Relaxed structures from a DFT study of Pb on Si's site at the 90° Shockley partial in Si (Fd-3m)

They can include metastable forms and reference structures, such as a clean host or a free molecule. Learned potentials proposed many of the starting structures, and made any amorphous part.

The defect in the dipole's cell (PbSi575), relaxed in r2SCAN:
576
Lattice="18.8602 -18.9094 0.0129 21.0645 18.9094 -0.0214 0 0 15.3992" pbc="T T T"
Si 19.642 -16.151 0.018
Si 21.83 -15.351 0.019
Si 15.073 -12.996 0.015
Si 21.736 -12.996 0.014
Si 17.294 -12.202 0.017
Si 23.92 -12.17 0.012
Si 10.55 -9.865 0.019
Si 17.263 -9.837 0.013
Si 23.89 -9.832 0.008
Si 19.488 -9.053 0.012
Si 19.519 -6.692 0.012
Si 26.105 -6.727 0
Si 28.311 -5.976 0.022
Si 8.26 -5.883 0.011
Si 15.07 -5.896 0.006
Si 21.747 -5.903 0.009
Si 28.332 -3.645 0.028
Si 15.168 -3.53 0.005
Si 21.852 -3.544 0.01
Si 3.681 -2.756 0.02
Si 17.441 -2.757 0.006
Si 24.088 -2.755 0.001
Si 17.737 -0.407 0.014
Si 1.09 0.397 0.029
Si 19.975 0.398 -0.003
Si 20.259 2.747 0.008
Si 34.013 2.705 0.017
Si 7.342 2.79 0.001
Si 13.745 2.894 0.017
Si 29.331 3.43 0.035
Si 22.509 3.543 0.009
Si 36.225 3.547 0.004
Si 15.954 3.605 0.008
Si 29.363 5.831 0.021
Si 16.016 5.939 0.009
Si 22.618 5.902 0.006
Si 31.612 6.642 0.002
Si 18.226 6.711 0.004
Si 24.862 6.678 0.009
Si 24.892 9.046 0.005
Si 11.644 9.062 -0.01
Si 18.248 9.057 0.004
Si 13.85 9.825 0.023
Si 27.127 9.832 0.015
Si 20.456 9.851 -0.001
Si 20.422 12.206 -0.004
Si 27.103 12.207 0.002
Si 16.019 12.945 -0.015
Si 22.631 12.996 -0.005
Si 22.538 15.355 -0.008
Si 18.106 16.14 -0.016
Si 30.556 -3.049 0.113
Si 3.354 -0.397 0.081
Si 7.633 0.427 0.071
Si 13.826 12.159 0.053
Si 13.349 0.612 0.263
Pb 31.063 -0.547 0.633
Si 11.136 0.616 1.255
Si 33.495 -0.596 1.743
Si 11.72 -3.424 1.806
Si 10.58 2.867 1.76
Si 16.327 -16.145 1.942
Si 18.527 -15.344 1.943
Si 18.425 -12.988 1.939
Si 25.025 -12.961 1.923
Si 13.898 -12.256 1.94
Si 20.632 -12.199 1.937
Si 13.893 -9.863 1.931
Si 20.597 -9.843 1.934
Si 27.187 -9.823 1.907
Si 16.133 -9.063 1.94
Si 29.406 -9.098 1.927
Si 9.431 -9.04 1.944
Si 22.805 -9.044 1.935
Si 29.402 -6.779 1.934
Si 16.166 -6.686 1.942
Si 22.831 -6.694 1.934
Si 9.435 -6.636 1.931
Si 18.413 -5.908 1.938
Si 25.046 -5.912 1.926
Si 11.687 -5.823 1.87
Si 25.136 -3.558 1.931
Si 4.835 -3.533 1.948
Si 18.517 -3.544 1.941
Si 33.763 -2.903 1.935
Si 20.767 -2.753 1.931
Si 14.057 -2.701 1.909
Si 21.043 -0.401 1.915
Si 27.561 -0.417 1.912
Si 23.314 0.388 1.868
Si 37.715 0.404 1.91
Si 23.62 2.738 1.921
Si 4.078 2.76 1.933
Si 16.967 2.755 1.937
Si 32.732 3.379 1.941
Si 19.193 3.546 1.934
Si 25.914 3.488 1.919
Si 6.229 3.606 1.905
Si 12.713 3.73 1.921
Si 32.721 5.798 1.926
Si 19.297 5.902 1.929
Si 25.989 5.867 1.924
Si 12.736 6.037 1.93
Si 14.951 6.738 1.934
Si 21.521 6.698 1.929
Si 8.343 6.765 1.862
Si 28.266 9.032 1.938
Si 14.955 9.065 1.944
Si 21.555 9.058 1.926
Si 17.153 9.849 1.928
Si 23.78 9.848 1.926
Si 17.117 12.192 1.924
Si 23.755 12.212 1.923
Si 19.309 12.991 1.921
Si 25.979 13.011 1.926
Si 19.211 15.342 1.912
Si 21.397 16.144 1.914
Si 21.086 18.504 1.923
Si 31.601 -6.021 2.029
Si 27.354 -2.785 1.96
Si 7.059 -2.706 1.956
Si 14.529 -0.374 2.009
Si 4.484 0.414 2
Si 16.745 0.401 1.961
Si 28.25 6.633 1.962
Si 31.582 -3.697 2.085
Si 6.796 -0.339 2.107
Si 30.357 2.707 2.062
Si 29.656 0.478 2.508
Si 11.235 -0.342 3.461
Si 34.328 0.358 3.733
Si 9.47 3.682 3.695
Si 26.09 -9.07 3.839
Si 12.777 -9.03 3.848
Si 26.092 -6.743 3.85
Si 12.793 -6.631 3.825
Si 10.66 -2.649 3.754
Si 24.261 -0.407 3.842
Si 36.612 -0.412 3.808
Si 1.108 0.405 3.845
Si 26.47 0.369 3.806
Si 33.998 2.715 3.839
Si 13.686 2.782 3.827
Si 22.521 3.541 3.846
Si 36.22 3.539 3.839
Si 22.628 5.905 3.848
Si 9.452 6.006 3.764
Si 24.874 6.685 3.845
Si 18.238 9.039 3.849
Si 24.909 9.061 3.846
Si 20.413 12.196 3.846
Si 27.146 12.255 3.846
Si 22.62 12.986 3.845
Si 22.521 15.343 3.839
Si 18.113 16.143 3.841
Si 19.65 -16.146 3.868
Si 21.836 -15.342 3.87
Si 15.07 -13.006 3.86
Si 21.736 -12.992 3.862
Si 17.292 -12.211 3.862
Si 23.928 -12.195 3.857
Si 10.548 -9.867 3.865
Si 23.891 -9.852 3.855
Si 17.263 -9.847 3.86
Si 19.488 -9.061 3.859
Si 19.518 -6.702 3.858
Si 28.307 -6.039 3.853
Si 15.054 -5.87 3.864
Si 21.741 -5.908 3.857
Si 8.323 -5.803 3.864
Si 28.326 -3.73 3.866
Si 21.841 -3.553 3.854
Si 34.825 -3.626 3.883
Si 15.126 -3.493 3.87
Si 8.312 -3.388 3.854
Si 3.656 -2.765 3.863
Si 24.065 -2.763 3.852
Si 17.419 -2.744 3.867
Si 3.34 -0.405 3.869
Si 17.719 -0.395 3.921
Si 13.431 0.425 3.901
Si 19.988 0.396 3.872
Si 20.27 2.748 3.855
Si 26.977 2.701 3.887
Si 7.298 2.892 3.856
Si 15.903 3.552 3.857
Si 15.994 5.904 3.858
Si 29.347 5.856 3.933
Si 31.608 6.64 3.859
Si 18.209 6.688 3.852
Si 11.644 6.77 3.852
Si 11.64 9.089 3.859
Si 13.86 9.806 3.88
Si 20.445 9.839 3.851
Si 27.149 9.864 3.855
Si 13.847 12.125 3.913
Si 16.025 12.945 3.866
Si 30.454 -2.851 4.012
Si 29.306 3.469 4.005
Si 7.708 0.602 4.122
Si 29.869 -0.614 4.6
Si 9.911 0.607 5.123
Si 27.653 -0.621 5.553
Si 10.447 2.851 5.627
Si 11.71 -3.434 5.739
Si 33.421 -0.433 5.722
Si 37.73 0.4 5.72
Si 8.359 6.748 5.713
Si 16.308 -16.153 5.789
Si 18.515 -15.355 5.793
Si 18.416 -12.997 5.79
Si 25.025 -12.944 5.795
Si 13.943 -12.204 5.785
Si 20.624 -12.208 5.789
Si 20.587 -9.853 5.786
Si 13.915 -9.829 5.772
Si 27.195 -9.829 5.759
Si 22.795 -9.062 5.78
Si 29.401 -9.066 5.792
Si 9.428 -9.044 5.792
Si 16.15 -9.048 5.782
Si 16.179 -6.681 5.779
Si 22.812 -6.717 5.782
Si 29.397 -6.743 5.799
Si 9.434 -6.643 5.787
Si 31.601 -5.999 5.835
Si 18.423 -5.907 5.782
Si 25.022 -5.949 5.776
Si 11.681 -5.831 5.764
Si 25.077 -3.615 5.781
Si 4.82 -3.549 5.779
Si 18.527 -3.549 5.781
Si 27.284 -2.907 5.773
Si 20.775 -2.753 5.781
Si 33.706 -2.797 5.779
Si 7.03 -2.708 5.77
Si 14.017 -2.696 5.818
Si 21.043 -0.402 5.797
Si 4.325 0.409 5.819
Si 16.587 0.405 5.846
Si 23.272 0.407 5.783
Si 16.954 2.747 5.784
Si 4.084 2.773 5.782
Si 23.589 2.755 5.785
Si 19.188 3.539 5.777
Si 25.863 3.533 5.785
Si 32.863 3.515 5.792
Si 6.24 3.63 5.8
Si 12.66 3.582 5.754
Si 12.705 5.926 5.762
Si 19.295 5.898 5.777
Si 25.967 5.9 5.783
Si 32.786 5.887 5.779
Si 14.918 6.689 5.785
Si 21.522 6.689 5.774
Si 28.218 6.687 5.821
Si 14.941 9.027 5.799
Si 21.555 9.049 5.773
Si 28.252 9.066 5.794
Si 17.148 9.811 5.778
Si 23.78 9.835 5.772
Si 17.126 12.151 5.775
Si 23.751 12.2 5.767
Si 19.309 12.985 5.772
Si 25.971 12.997 5.769
Si 19.221 15.342 5.766
Si 21.409 16.146 5.768
Si 21.126 18.511 5.751
Si 31.576 -3.672 5.879
Si 6.532 -0.374 5.881
Si 14.264 -0.335 5.947
Si 30.637 2.693 5.891
Si 31.238 0.384 6.188
Si 9.817 -0.373 7.308
Si 26.733 0.336 7.546
Si 10.41 -2.681 7.596
Si 24.422 -0.409 7.645
Si 34.521 0.368 7.609
Si 9.467 3.675 7.587
Si 9.444 5.998 7.64
Si 19.65 -16.148 7.718
Si 21.836 -15.346 7.718
Si 15.074 -12.996 7.715
Si 21.742 -12.99 7.713
Si 17.295 -12.202 7.717
Si 23.926 -12.161 7.712
Si 10.548 -9.861 7.718
Si 17.262 -9.837 7.713
Si 23.9 -9.82 7.708
Si 12.785 -9.051 7.698
Si 19.487 -9.053 7.711
Si 26.107 -9.039 7.684
Si 12.813 -6.666 7.676
Si 19.517 -6.693 7.712
Si 26.127 -6.699 7.699
Si 8.26 -5.881 7.71
Si 15.069 -5.896 7.706
Si 21.744 -5.904 7.708
Si 28.34 -5.933 7.72
Si 28.384 -3.588 7.728
Si 34.81 -3.634 7.681
Si 8.187 -3.508 7.698
Si 15.166 -3.531 7.705
Si 21.844 -3.545 7.71
Si 3.685 -2.756 7.72
Si 17.438 -2.757 7.706
Si 24.076 -2.755 7.702
Si 17.731 -0.408 7.717
Si 36.734 -0.411 7.663
Si 1.106 0.4 7.731
Si 19.965 0.399 7.702
Si 20.254 2.748 7.709
Si 27.015 2.696 7.668
Si 34.02 2.705 7.717
Si 7.343 2.791 7.7
Si 13.745 2.892 7.716
Si 29.326 3.44 7.743
Si 22.503 3.546 7.71
Si 36.23 3.549 7.705
Si 15.955 3.6 7.707
Si 29.357 5.838 7.721
Si 16.019 5.933 7.708
Si 22.614 5.905 7.706
Si 31.608 6.647 7.701
Si 11.648 6.738 7.681
Si 18.228 6.707 7.704
Si 24.857 6.682 7.71
Si 24.89 9.05 7.705
Si 11.645 9.06 7.687
Si 18.251 9.053 7.706
Si 13.851 9.823 7.719
Si 20.458 9.848 7.699
Si 27.122 9.843 7.717
Si 13.828 12.157 7.748
Si 20.425 12.203 7.696
Si 27.101 12.214 7.702
Si 16.022 12.94 7.686
Si 22.633 12.994 7.695
Si 22.542 15.353 7.692
Si 18.108 16.133 7.687
Si 30.6 -2.852 7.843
Si 3.364 -0.396 7.781
Si 7.634 0.428 7.77
Si 13.349 0.611 7.963
Si 31.145 -0.608 8.359
Si 11.136 0.616 8.954
Si 33.348 -0.606 9.371
Si 11.72 -3.424 9.506
Si 10.58 2.866 9.459
Si 16.334 -16.145 9.64
Si 18.533 -15.343 9.642
Si 18.427 -12.987 9.638
Si 25.027 -12.96 9.622
Si 13.898 -12.255 9.638
Si 20.633 -12.197 9.636
Si 13.893 -9.862 9.63
Si 20.598 -9.842 9.633
Si 27.188 -9.821 9.605
Si 16.133 -9.062 9.639
Si 29.406 -9.1 9.623
Si 9.431 -9.037 9.643
Si 22.806 -9.043 9.634
Si 29.401 -6.781 9.628
Si 16.165 -6.687 9.642
Si 22.832 -6.693 9.632
Si 9.435 -6.634 9.631
Si 18.412 -5.908 9.638
Si 25.047 -5.912 9.624
Si 11.687 -5.822 9.57
Si 25.133 -3.56 9.626
Si 4.837 -3.532 9.65
Si 18.514 -3.545 9.642
Si 33.752 -2.898 9.626
Si 20.763 -2.752 9.632
Si 14.056 -2.701 9.61
Si 21.037 -0.4 9.619
Si 27.584 -0.429 9.573
Si 23.306 0.391 9.573
Si 37.733 0.405 9.604
Si 23.615 2.741 9.621
Si 4.081 2.761 9.633
Si 16.966 2.754 9.639
Si 32.733 3.384 9.63
Si 19.191 3.546 9.637
Si 25.908 3.493 9.617
Si 6.231 3.608 9.604
Si 12.713 3.728 9.621
Si 32.721 5.801 9.621
Si 19.297 5.901 9.631
Si 25.985 5.872 9.622
Si 12.737 6.035 9.629
Si 14.953 6.732 9.63
Si 21.52 6.698 9.631
Si 8.344 6.766 9.561
Si 28.263 9.041 9.635
Si 14.958 9.057 9.636
Si 21.555 9.058 9.628
Si 17.154 9.846 9.628
Si 23.78 9.848 9.628
Si 17.119 12.19 9.625
Si 23.756 12.212 9.624
Si 19.312 12.987 9.62
Si 25.979 13.013 9.629
Si 19.214 15.337 9.612
Si 21.401 16.142 9.614
Si 21.099 18.503 9.62
Si 31.595 -6.02 9.711
Si 27.349 -2.788 9.651
Si 7.061 -2.705 9.657
Si 14.527 -0.374 9.711
Si 4.492 0.416 9.701
Si 16.744 0.4 9.665
Si 30.377 2.65 9.723
Si 28.244 6.646 9.654
Si 31.579 -3.695 9.769
Si 6.801 -0.339 9.807
Si 29.778 0.341 9.975
Si 11.234 -0.342 11.162
Si 34.302 0.343 11.363
Si 9.471 3.682 11.394
Si 26.089 -9.073 11.537
Si 12.777 -9.029 11.547
Si 26.09 -6.746 11.548
Si 12.793 -6.63 11.525
Si 28.305 -6.047 11.548
Si 24.07 -2.76 11.547
Si 10.66 -2.649 11.454
Si 24.293 -0.405 11.529
Si 36.6 -0.416 11.471
Si 1.117 0.406 11.541
Si 26.513 0.368 11.483
Si 33.998 2.706 11.524
Si 13.686 2.782 11.528
Si 22.521 3.541 11.548
Si 36.219 3.536 11.533
Si 22.628 5.905 11.55
Si 9.451 6.005 11.462
Si 24.874 6.686 11.546
Si 11.644 6.769 11.55
Si 24.91 9.062 11.547
Si 20.414 12.195 11.547
Si 27.146 12.255 11.548
Si 22.621 12.986 11.546
Si 22.522 15.342 11.539
Si 18.111 16.143 11.535
Si 19.652 -16.146 11.568
Si 21.837 -15.342 11.569
Si 15.069 -13.008 11.557
Si 21.736 -12.992 11.562
Si 17.292 -12.212 11.56
Si 23.928 -12.195 11.557
Si 10.549 -9.867 11.563
Si 23.89 -9.853 11.555
Si 17.264 -9.848 11.559
Si 19.488 -9.061 11.557
Si 19.52 -6.701 11.557
Si 15.054 -5.87 11.565
Si 21.743 -5.906 11.555
Si 8.323 -5.803 11.565
Si 28.325 -3.74 11.554
Si 21.845 -3.551 11.552
Si 34.816 -3.611 11.58
Si 15.127 -3.493 11.571
Si 8.312 -3.388 11.555
Si 3.658 -2.765 11.564
Si 17.42 -2.744 11.569
Si 3.345 -0.405 11.567
Si 17.72 -0.394 11.625
Si 13.429 0.425 11.602
Si 19.991 0.396 11.577
Si 20.271 2.748 11.557
Si 26.981 2.701 11.576
Si 7.298 2.892 11.556
Si 15.902 3.553 11.558
Si 29.35 5.846 11.604
Si 15.993 5.905 11.559
Si 31.61 6.639 11.554
Si 18.208 6.688 11.554
Si 18.237 9.038 11.55
Si 11.639 9.088 11.555
Si 13.861 9.799 11.567
Si 20.445 9.839 11.552
Si 27.149 9.864 11.556
Si 13.849 12.116 11.591
Si 16.021 12.954 11.559
Si 30.463 -2.884 11.697
Si 29.31 3.457 11.653
Si 7.708 0.602 11.824
Si 29.893 -0.631 12.153
Si 9.91 0.608 12.825
Si 27.707 -0.622 13.224
Si 10.447 2.851 13.328
Si 11.71 -3.435 13.439
Si 33.448 -0.416 13.384
Si 37.722 0.4 13.393
Si 8.357 6.744 13.412
Si 21.12 18.511 13.437
Si 16.304 -16.154 13.484
Si 18.511 -15.356 13.491
Si 18.415 -12.998 13.489
Si 25.023 -12.947 13.495
Si 13.948 -12.199 13.483
Si 20.623 -12.209 13.488
Si 20.586 -9.853 13.485
Si 13.919 -9.825 13.47
Si 27.192 -9.834 13.458
Si 22.794 -9.063 13.479
Si 29.398 -9.072 13.49
Si 9.43 -9.047 13.491
Si 16.153 -9.045 13.482
Si 29.393 -6.751 13.497
Si 16.182 -6.679 13.478
Si 22.814 -6.716 13.48
Si 9.434 -6.646 13.487
Si 31.608 -6.036 13.518
Si 18.426 -5.905 13.481
Si 25.024 -5.948 13.473
Si 11.681 -5.832 13.464
Si 31.584 -3.723 13.55
Si 4.82 -3.55 13.48
Si 25.084 -3.611 13.474
Si 18.532 -3.547 13.48
Si 27.295 -2.905 13.461
Si 20.781 -2.752 13.481
Si 33.693 -2.789 13.479
Si 7.029 -2.709 13.471
Si 14.017 -2.696 13.519
Si 21.063 -0.402 13.493
Si 4.323 0.408 13.521
Si 16.587 0.407 13.547
Si 23.302 0.403 13.476
Si 16.954 2.749 13.485
Si 30.632 2.742 13.539
Si 4.082 2.771 13.482
Si 23.599 2.753 13.482
Si 19.189 3.539 13.479
Si 25.872 3.529 13.481
Si 32.872 3.524 13.481
Si 6.238 3.628 13.5
Si 12.66 3.584 13.455
Si 12.704 5.928 13.462
Si 19.295 5.898 13.478
Si 25.972 5.895 13.481
Si 32.793 5.893 13.475
Si 14.916 6.694 13.484
Si 21.523 6.689 13.475
Si 28.227 6.669 13.51
Si 14.938 9.033 13.497
Si 21.555 9.05 13.474
Si 28.257 9.054 13.488
Si 17.145 9.816 13.475
Si 23.78 9.835 13.473
Si 17.121 12.158 13.471
Si 23.751 12.2 13.469
Si 19.306 12.988 13.47
Si 25.972 12.995 13.471
Si 19.218 15.346 13.463
Si 21.407 16.147 13.464
Si 6.531 -0.374 13.583
Si 14.264 -0.335 13.647
Si 31.273 0.466 13.625
Si 9.816 -0.374 15.009
Si 26.778 0.333 15.241
Si 10.409 -2.682 15.296
Si 24.453 -0.412 15.343
Si 36.744 -0.403 15.345
Si 34.537 0.373 15.3
Si 9.466 3.675 15.287
Si 9.443 5.998 15.34
Si 12.786 -9.052 15.398
Si 26.095 -9.059 15.384
Si 12.814 -6.667 15.375
Si 34.808 -3.628 15.379
Si 8.186 -3.51 15.398
Si 27.023 2.693 15.366
Si 11.647 6.74 15.382
